Relaxed structures from a DFT study of Bi on Al's site at the 1/2⟨110⟩ 60° dislocation in Al (Fm-3m)

They can include metastable forms and reference structures, such as a clean host or a free molecule. Learned potentials proposed many of the starting structures, and made any amorphous part.

The defect in the dipole's cell (Al629Bi), relaxed in PBEsol with the first 423 atoms held:
630
Lattice="43.3893 0 -0.7098 1.2841 27.7781 0.7352 0 0 8.5178" pbc="T T T"
Al 25.912 0.876 -0.267
Al 20.826 1.059 -0.305
Al 42.283 10.453 -0.291
Al 39.009 12.646 -0.262
Al 30.989 0.85 -0.162
Al 27.617 3.15 -0.191
Al 22.583 3.271 -0.233
Al 24.313 5.518 -0.17
Al 40.767 8.048 -0.192
Al 37.442 10.248 -0.186
Al 36.067 0.99 -0.058
Al 32.639 3.179 -0.118
Al 37.671 3.33 -0.068
Al 29.294 5.449 -0.14
Al 34.268 5.519 -0.109
Al 39.254 5.678 -0.104
Al 35.867 7.873 -0.133
Al 41.154 1.187 -0.003
Al 42.734 3.523 -0.03
Al 2.209 8.272 0.344
Al 3.698 10.674 0.251
Al 0.896 5.864 0.652
Al 35.736 26.431 0.666
Al 2.873 1.386 0.794
Al 4.491 3.717 0.83
Al 39.265 24.295 0.781
Al 44.328 24.488 0.819
Al 40.845 26.63 0.753
Al 41.233 19.77 0.943
Al 42.745 22.14 0.854
Al 8.019 1.49 0.991
Al 42.991 15.171 1.014
Al 39.718 17.365 1.043
Al 23.372 0.953 1.127
Al 18.273 1.177 1.109
Al 13.153 1.408 1.09
Al 9.747 3.768 1.118
Al 6.125 5.994 1.135
Al 41.42 12.756 1.096
Al 28.449 0.841 1.194
Al 25.104 3.194 1.203
Al 20.053 3.373 1.179
Al 14.944 3.61 1.175
Al 21.814 5.596 1.242
Al 43.195 8.152 1.166
Al 39.868 10.345 1.187
Al 33.527 0.907 1.316
Al 30.129 3.143 1.265
Al 35.153 3.246 1.332
Al 26.805 5.466 1.262
Al 31.78 5.468 1.298
Al 36.758 5.592 1.316
Al 16.768 5.804 1.251
Al 41.759 5.77 1.322
Al 11.492 6.012 1.274
Al 18.676 8.045 1.302
Al 38.322 7.954 1.264
Al 13.914 8.303 1.338
Al 38.609 1.086 1.392
Al 40.196 3.424 1.367
Al 9.278 8.399 1.398
Al 15.6 10.571 1.396
Al 10.841 10.766 1.463
Al 12.485 13.056 1.479
Al 14.131 15.335 1.505
Al 9.285 15.421 1.545
Al 15.8 17.611 1.541
Al 2.543 26.828 1.519
Al 4.59 8.361 1.597
Al 6.091 10.733 1.584
Al 7.673 13.087 1.55
Al 4.438 15.35 1.617
Al 1.169 17.57 1.647
Al 6.042 17.709 1.586
Al 10.927 17.733 1.557
Al 2.744 19.945 1.594
Al 12.593 20.028 1.586
Al 7.667 20.05 1.58
Al 4.342 22.299 1.57
Al 14.298 22.302 1.631
Al 9.317 22.37 1.6
Al 5.97 24.639 1.578
Al 7.621 26.969 1.622
Al 2.851 12.971 1.67
Al 16.026 24.549 1.694
Al 10.992 24.67 1.651
Al 12.698 26.944 1.728
Al 1.298 10.569 1.763
Al 17.784 26.762 1.766
Al 1.9 3.621 2.147
Al 38.295 26.529 2.14
Al 0.314 1.288 2.159
Al 3.465 5.945 2.217
Al 36.709 24.197 2.152
Al 41.802 24.394 2.223
Al 43.389 26.731 2.198
Al 5.437 1.463 2.298
Al 43.678 19.864 2.326
Al 40.24 22.048 2.268
Al 7.12 3.751 2.441
Al 43.83 12.869 2.449
Al 42.132 17.473 2.403
Al 20.826 1.059 2.534
Al 15.714 1.298 2.523
Al 10.59 1.477 2.476
Al 42.283 10.453 2.548
Al 40.58 15.061 2.495
Al 25.912 0.876 2.572
Al 27.617 3.15 2.649
Al 22.583 3.271 2.606
Al 17.508 3.488 2.596
Al 12.357 3.721 2.583
Al 40.767 8.048 2.648
Al 39.009 12.646 2.577
Al 30.989 0.85 2.677
Al 32.639 3.179 2.722
Al 29.294 5.449 2.7
Al 24.312 5.518 2.669
Al 34.268 5.519 2.73
Al 19.304 5.694 2.663
Al 39.254 5.678 2.736
Al 14.176 5.92 2.684
Al 8.78 6.023 2.666
Al 35.867 7.873 2.706
Al 16.274 8.166 2.736
Al 37.442 10.248 2.653
Al 36.067 0.99 2.781
Al 41.154 1.187 2.837
Al 37.671 3.33 2.771
Al 42.734 3.523 2.809
Al 11.592 8.408 2.785
Al 17.988 10.436 2.791
Al 13.221 10.698 2.846
Al 6.946 8.365 2.88
Al 8.466 10.761 2.934
Al 14.886 12.964 2.875
Al 10.078 13.096 2.929
Al 16.541 15.235 2.907
Al 11.711 15.399 2.942
Al 5.264 13.044 3.023
Al 6.861 15.402 2.995
Al 3.602 17.651 3.031
Al 8.484 17.739 2.988
Al 13.367 17.689 2.969
Al 5.204 20.01 3.003
Al 15.051 19.967 3.008
Al 10.131 20.057 3.002
Al 1.852 22.226 2.984
Al 6.83 22.35 3.002
Al 11.806 22.353 3.037
Al 3.457 24.572 2.968
Al 8.481 24.676 3.034
Al 5.082 26.911 2.983
Al 3.698 10.674 3.091
Al 2.017 15.271 3.087
Al 16.796 22.224 3.058
Al 18.557 24.448 3.121
Al 13.506 24.626 3.097
Al 10.161 26.978 3.105
Al 2.209 8.272 3.184
Al 20.337 26.644 3.191
Al 15.237 26.868 3.173
Al 0.896 5.864 3.491
Al 35.736 26.431 3.505
Al 2.873 1.386 3.633
Al 39.265 24.295 3.62
Al 40.845 26.63 3.592
Al 4.491 3.717 3.669
Al 42.745 22.14 3.694
Al 44.328 24.488 3.658
Al 8.019 1.49 3.83
Al 41.233 19.77 3.782
Al 18.273 1.177 3.948
Al 13.153 1.408 3.929
Al 41.42 12.756 3.935
Al 42.991 15.171 3.853
Al 39.718 17.365 3.882
Al 28.449 0.841 4.033
Al 23.372 0.953 3.966
Al 25.104 3.194 4.042
Al 20.053 3.373 4.018
Al 14.944 3.61 4.014
Al 9.747 3.768 3.958
Al 6.125 5.994 3.974
Al 43.195 8.152 4.005
Al 39.868 10.345 4.027
Al 30.129 3.143 4.105
Al 26.805 5.466 4.102
Al 31.78 5.468 4.137
Al 21.814 5.596 4.082
Al 16.768 5.804 4.09
Al 11.492 6.012 4.114
Al 18.676 8.045 4.142
Al 38.322 7.954 4.104
Al 33.527 0.907 4.155
Al 38.609 1.086 4.231
Al 35.153 3.246 4.171
Al 40.196 3.424 4.206
Al 36.758 5.592 4.155
Al 41.759 5.77 4.161
Al 13.914 8.303 4.177
Al 9.278 8.399 4.238
Al 15.6 10.571 4.235
Al 10.841 10.766 4.302
Al 12.485 13.056 4.318
Al 14.131 15.335 4.344
Al 4.59 8.361 4.436
Al 6.091 10.733 4.423
Al 7.673 13.087 4.389
Al 9.285 15.421 4.384
Al 15.8 17.611 4.38
Al 6.042 17.709 4.425
Al 10.927 17.733 4.397
Al 2.744 19.945 4.433
Al 12.593 20.028 4.425
Al 7.667 20.05 4.419
Al 4.342 22.299 4.409
Al 9.317 22.37 4.44
Al 5.97 24.639 4.417
Al 2.543 26.828 4.358
Al 2.851 12.971 4.509
Al 4.438 15.35 4.456
Al 1.169 17.57 4.487
Al 14.298 22.302 4.47
Al 16.026 24.549 4.533
Al 10.992 24.67 4.49
Al 7.621 26.969 4.461
Al 1.298 10.569 4.602
Al 17.784 26.762 4.605
Al 12.698 26.944 4.567
Al 0.314 1.288 4.998
Al 1.9 3.621 4.986
Al 36.709 24.197 4.991
Al 38.295 26.529 4.98
Al 43.389 26.731 5.037
Al 5.437 1.463 5.137
Al 3.465 5.945 5.056
Al 40.24 22.048 5.107
Al 41.802 24.394 5.062
Al 42.132 17.473 5.243
Al 43.678 19.864 5.165
Al 10.59 1.477 5.316
Al 7.12 3.751 5.281
Al 43.83 12.869 5.289
Al 40.58 15.061 5.334
Al 25.912 0.876 5.411
Al 20.826 1.059 5.374
Al 15.714 1.298 5.362
Al 22.583 3.271 5.445
Al 17.508 3.488 5.436
Al 12.357 3.721 5.422
Al 42.283 10.453 5.387
Al 39.009 12.646 5.417
Al 30.989 0.85 5.516
Al 27.617 3.15 5.488
Al 29.294 5.449 5.539
Al 24.312 5.518 5.508
Al 19.304 5.694 5.502
Al 14.176 5.92 5.523
Al 8.78 6.023 5.506
Al 35.867 7.873 5.545
Al 40.767 8.048 5.487
Al 37.442 10.248 5.493
Al 36.067 0.99 5.62
Al 32.639 3.179 5.561
Al 37.671 3.33 5.61
Al 42.734 3.523 5.648
Al 34.268 5.519 5.57
Al 39.254 5.678 5.575
Al 16.274 8.166 5.576
Al 11.592 8.408 5.624
Al 17.988 10.436 5.63
Al 41.154 1.187 5.676
Al 6.946 8.365 5.72
Al 13.221 10.698 5.685
Al 14.886 12.964 5.714
Al 16.541 15.235 5.746
Al 8.466 10.761 5.773
Al 10.078 13.096 5.768
Al 6.861 15.402 5.835
Al 11.711 15.399 5.781
Al 8.484 17.739 5.827
Al 13.367 17.689 5.809
Al 5.204 20.01 5.842
Al 15.051 19.967 5.847
Al 10.131 20.057 5.841
Al 1.852 22.226 5.823
Al 6.83 22.35 5.841
Al 3.457 24.572 5.807
Al 5.082 26.911 5.823
Al 3.698 10.674 5.93
Al 5.264 13.044 5.863
Al 2.017 15.271 5.926
Al 3.602 17.651 5.871
Al 16.796 22.224 5.897
Al 11.806 22.353 5.877
Al 13.506 24.626 5.936
Al 8.481 24.676 5.873
Al 10.161 26.978 5.945
Al 2.209 8.272 6.023
Al 18.557 24.448 5.96
Al 20.337 26.644 6.031
Al 15.237 26.868 6.012
Al 0.896 5.864 6.33
Al 35.736 26.431 6.344
Al 40.845 26.63 6.432
Al 2.873 1.386 6.472
Al 4.491 3.717 6.508
Al 42.745 22.14 6.533
Al 39.265 24.295 6.459
Al 44.328 24.488 6.497
Al 41.233 19.77 6.622
Al 8.019 1.49 6.669
Al 42.991 15.171 6.692
Al 39.718 17.365 6.722
Al 23.372 0.953 6.806
Al 18.273 1.177 6.787
Al 13.153 1.408 6.769
Al 9.747 3.768 6.797
Al 6.125 5.994 6.814
Al 43.195 8.152 6.845
Al 41.42 12.756 6.775
Al 28.449 0.841 6.873
Al 30.129 3.143 6.944
Al 25.104 3.194 6.882
Al 20.053 3.373 6.858
Al 14.944 3.61 6.853
Al 26.805 5.466 6.941
Al 21.814 5.596 6.921
Al 16.768 5.804 6.929
Al 38.322 7.954 6.943
Al 39.868 10.345 6.866
Al 33.527 0.907 6.995
Al 35.153 3.246 7.01
Al 40.196 3.424 7.046
Al 31.78 5.468 6.976
Al 36.758 5.592 6.995
Al 41.759 5.77 7
Al 11.493 6.012 6.953
Al 18.676 8.045 6.981
Al 13.914 8.303 7.016
Al 38.609 1.086 7.071
Al 9.278 8.399 7.077
Al 15.6 10.571 7.074
Al 10.841 10.766 7.142
Al 7.673 13.087 7.228
Al 12.485 13.056 7.157
Al 14.131 15.335 7.183
Al 9.285 15.421 7.223
Al 15.8 17.611 7.219
Al 10.927 17.733 7.236
Al 4.342 22.299 7.248
Al 2.543 26.828 7.197
Al 4.59 8.361 7.275
Al 6.091 10.733 7.262
Al 2.851 12.971 7.348
Al 4.438 15.35 7.295
Al 1.169 17.57 7.326
Al 6.042 17.709 7.265
Al 2.744 19.945 7.273
Al 12.593 20.028 7.264
Al 7.667 20.05 7.258
Al 14.298 22.302 7.31
Al 9.317 22.37 7.279
Al 5.97 24.639 7.256
Al 10.992 24.67 7.33
Al 7.621 26.969 7.301
Al 1.298 10.569 7.442
Al 16.026 24.549 7.372
Al 17.784 26.762 7.445
Al 12.698 26.944 7.406
Al 0.314 1.288 7.838
Al 1.9 3.621 7.826
Al 36.709 24.197 7.831
Al 38.295 26.529 7.819
Al 3.465 5.945 7.895
Al 40.24 22.048 7.947
Al 41.802 24.394 7.901
Al 43.389 26.731 7.876
Al 5.437 1.463 7.977
Al 43.678 19.864 8.005
Al 7.12 3.751 8.12
Al 43.83 12.869 8.128
Al 42.132 17.473 8.082
Al 15.714 1.298 8.202
Al 10.59 1.477 8.155
Al 40.58 15.061 8.174
Al 17.508 3.488 8.275
Al 12.357 3.721 8.262
Al 19.304 5.694 8.341
Al 8.78 6.023 8.345
Al 14.176 5.92 8.362
Al 16.274 8.166 8.415
Al 11.592 8.408 8.464
Al 17.988 10.436 8.47
Al 13.221 10.698 8.524
Al 6.946 8.365 8.559
Al 8.466 10.761 8.613
Al 14.886 12.964 8.553
Al 10.078 13.096 8.607
Al 16.541 15.235 8.586
Al 11.711 15.399 8.621
Al 13.367 17.689 8.648
Al 3.457 24.572 8.647
Al 5.264 13.044 8.702
Al 6.861 15.402 8.674
Al 3.602 17.651 8.71
Al 8.484 17.739 8.667
Al 5.204 20.01 8.681
Al 15.051 19.967 8.687
Al 10.131 20.057 8.68
Al 1.852 22.226 8.663
Al 16.796 22.224 8.737
Al 6.83 22.35 8.681
Al 11.806 22.353 8.716
Al 8.481 24.676 8.713
Al 5.082 26.911 8.662
Al 2.017 15.271 8.766
Al 18.557 24.448 8.8
Al 13.506 24.626 8.776
Al 10.161 26.978 8.784
Al 20.337 26.644 8.87
Al 15.237 26.868 8.852
Al 34.176 12.465 -0.161
Al 26.016 7.783 -0.127
Al 30.947 7.761 -0.121
Al 21.106 7.933 -0.126
Al 27.684 10.061 -0.102
Al 32.573 10.104 -0.13
Al 22.8 10.187 -0.083
Al 24.455 12.435 -0.05
Al 29.332 12.354 -0.096
Al 30.924 14.742 -0.099
Al 24.665 19.474 0.133
Al 29.327 19.635 0.111
Al 27.209 21.907 0.215
Al 32.509 21.834 0.346
Al 23.676 24.202 0.294
Al 28.91 24.105 0.366
Al 25.453 26.423 0.374
Al 30.614 26.347 0.483
Al 34.131 24.106 0.632
Al 37.717 21.955 0.808
Al 38.174 14.947 1.14
Al 36.405 19.548 1.116
Al 36.597 12.545 1.21
Al 34.932 17.144 1.202
Al 23.556 7.845 1.292
Al 28.481 7.753 1.296
Al 33.409 7.805 1.295
Al 25.237 10.107 1.329
Al 30.135 10.058 1.305
Al 35.012 10.165 1.265
Al 31.753 12.412 1.294
Al 33.351 14.773 1.265
Al 20.388 10.306 1.352
Al 26.894 12.369 1.355
Al 22.059 12.568 1.393
Al 17.275 12.836 1.432
Al 28.556 14.601 1.403
Al 23.703 14.835 1.424
Al 30.253 17.079 1.413
Al 31.671 19.468 1.439
Al 18.93 15.105 1.468
Al 25.273 17.129 1.541
Al 20.593 17.378 1.513
Al 22.311 19.648 1.568
Al 26.953 19.574 1.595
Al 17.493 19.884 1.588
Al 24.48 21.888 1.62
Al 19.31 22.13 1.64
Al 29.882 21.86 1.689
Al 26.257 24.132 1.728
Al 21.106 24.331 1.705
Al 28.027 26.358 1.833
Al 22.894 26.521 1.779
Al 31.53 24.093 1.882
Al 33.188 26.366 2.006
Al 35.15 21.876 2.081
Al 38.807 19.666 2.425
Al 37.322 17.249 2.534
Al 35.768 14.844 2.624
Al 26.016 7.782 2.714
Al 30.948 7.76 2.717
Al 21.107 7.936 2.713
Al 27.684 10.063 2.74
Al 32.576 10.101 2.707
Al 34.18 12.462 2.674
Al 30.957 14.716 2.743
Al 32.578 17.084 2.718
Al 34.029 19.464 2.711
Al 22.808 10.201 2.757
Al 29.339 12.347 2.757
Al 24.478 12.477 2.79
Al 19.663 12.698 2.831
Al 26.128 14.767 2.805
Al 21.314 14.963 2.867
Al 27.746 17.087 2.911
Al 22.945 17.236 2.927
Al 18.204 17.506 2.947
Al 29.311 19.438 2.916
Al 24.636 19.512 2.998
Al 19.914 19.778 3
Al 27.168 21.891 3.066
Al 21.855 22.017 3.051
Al 23.671 24.208 3.13
Al 32.498 21.826 3.187
Al 28.897 24.094 3.21
Al 25.45 26.426 3.211
Al 30.61 26.344 3.322
Al 34.126 24.103 3.473
Al 37.717 21.955 3.646
Al 38.173 14.948 3.98
Al 34.948 17.145 4.044
Al 36.41 19.547 3.957
Al 23.557 7.848 4.13
Al 28.482 7.751 4.135
Al 33.409 7.805 4.135
Al 30.138 10.048 4.146
Al 35.012 10.165 4.105
Al 31.765 12.397 4.133
Al 36.596 12.545 4.051
Al 33.369 14.762 4.105
Al 25.241 10.121 4.166
Al 20.389 10.307 4.19
Al 26.899 12.411 4.187
Al 22.064 12.573 4.229
Al 28.544 14.702 4.185
Al 30.176 17.051 4.173
Al 17.274 12.836 4.272
Al 23.717 14.844 4.261
Al 18.928 15.104 4.306
Al 25.348 17.128 4.31
Al 31.65 19.457 4.277
Al 20.577 17.378 4.352
Al 26.98 19.476 4.391
Al 22.289 19.652 4.412
Al 17.494 19.883 4.428
Al 29.846 21.808 4.5
Al 24.458 21.91 4.467
Al 19.31 22.129 4.48
Al 21.106 24.331 4.547
Al 26.247 24.143 4.561
Al 22.895 26.52 4.62
Al 31.507 24.076 4.719
Al 28.023 26.364 4.67
Al 33.181 26.359 4.844
Al 35.153 21.871 4.919
Al 38.809 19.666 5.265
Al 37.325 17.249 5.378
Al 26.015 7.783 5.55
Al 34.181 12.463 5.52
Al 35.768 14.844 5.468
Al 32.572 17.08 5.52
Al 34.021 19.46 5.547
Al 30.949 7.76 5.558
Al 21.108 7.935 5.553
Al 27.683 10.066 5.572
Al 32.576 10.102 5.551
Al 22.808 10.2 5.595
Al 29.338 12.351 5.569
Al 24.476 12.476 5.628
Al 30.961 14.706 5.556
Al 27.778 17.052 5.576
Al 19.663 12.697 5.668
Al 26.126 14.761 5.657
Al 21.311 14.961 5.702
Al 22.938 17.232 5.733
Al 18.204 17.506 5.79
Al 29.305 19.431 5.784
Al 24.638 19.504 5.802
Al 19.913 19.778 5.845
Al 27.185 21.92 5.861
Al 21.855 22.016 5.896
Al 32.51 21.829 6.02
Al 28.894 24.11 6.04
Al 23.671 24.205 5.976
Al 25.451 26.424 6.053
Al 30.61 26.346 6.16
Al 34.132 24.104 6.309
Al 37.718 21.955 6.486
Al 38.174 14.947 6.82
Al 36.406 19.548 6.795
Al 35.012 10.166 6.946
Al 36.597 12.545 6.891
Al 30.253 17.045 6.934
Al 34.931 17.144 6.884
Al 23.556 7.845 6.969
Al 28.481 7.754 6.974
Al 33.409 7.806 6.975
Al 25.237 10.11 7.002
Al 30.135 10.06 6.983
Al 20.387 10.305 7.03
Al 26.895 12.374 7.022
Al 31.753 12.412 6.977
Al 28.562 14.606 6.973
Al 33.35 14.772 6.95
Al 22.057 12.565 7.066
Al 17.275 12.836 7.111
Al 23.694 14.828 7.098
Al 18.93 15.105 7.146
Al 25.262 17.108 7.073
Al 31.651 19.469 7.119
Al 20.591 17.378 7.193
Al 26.951 19.622 7.185
Al 22.309 19.645 7.252
Al 17.493 19.884 7.268
Al 24.486 21.887 7.306
Al 29.898 21.883 7.308
Al 19.31 22.13 7.32
Al 26.255 24.134 7.404
Al 21.106 24.331 7.386
Al 28.024 26.36 7.512
Al 22.894 26.521 7.46
Al 31.538 24.099 7.561
Al 33.192 26.368 7.684
Al 35.154 21.873 7.76
Al 38.808 19.666 8.103
Al 37.321 17.249 8.215
Al 35.763 14.845 8.305
Al 32.544 17.093 8.382
Al 34.022 19.46 8.384
Al 19.664 12.697 8.509
Al 26.067 14.64 8.488
Al 21.313 14.962 8.545
Bi 27.766 17.082 8.497
Al 22.963 17.225 8.589
Al 18.207 17.506 8.628
Al 19.919 19.777 8.681
Al 21.858 22.015 8.731
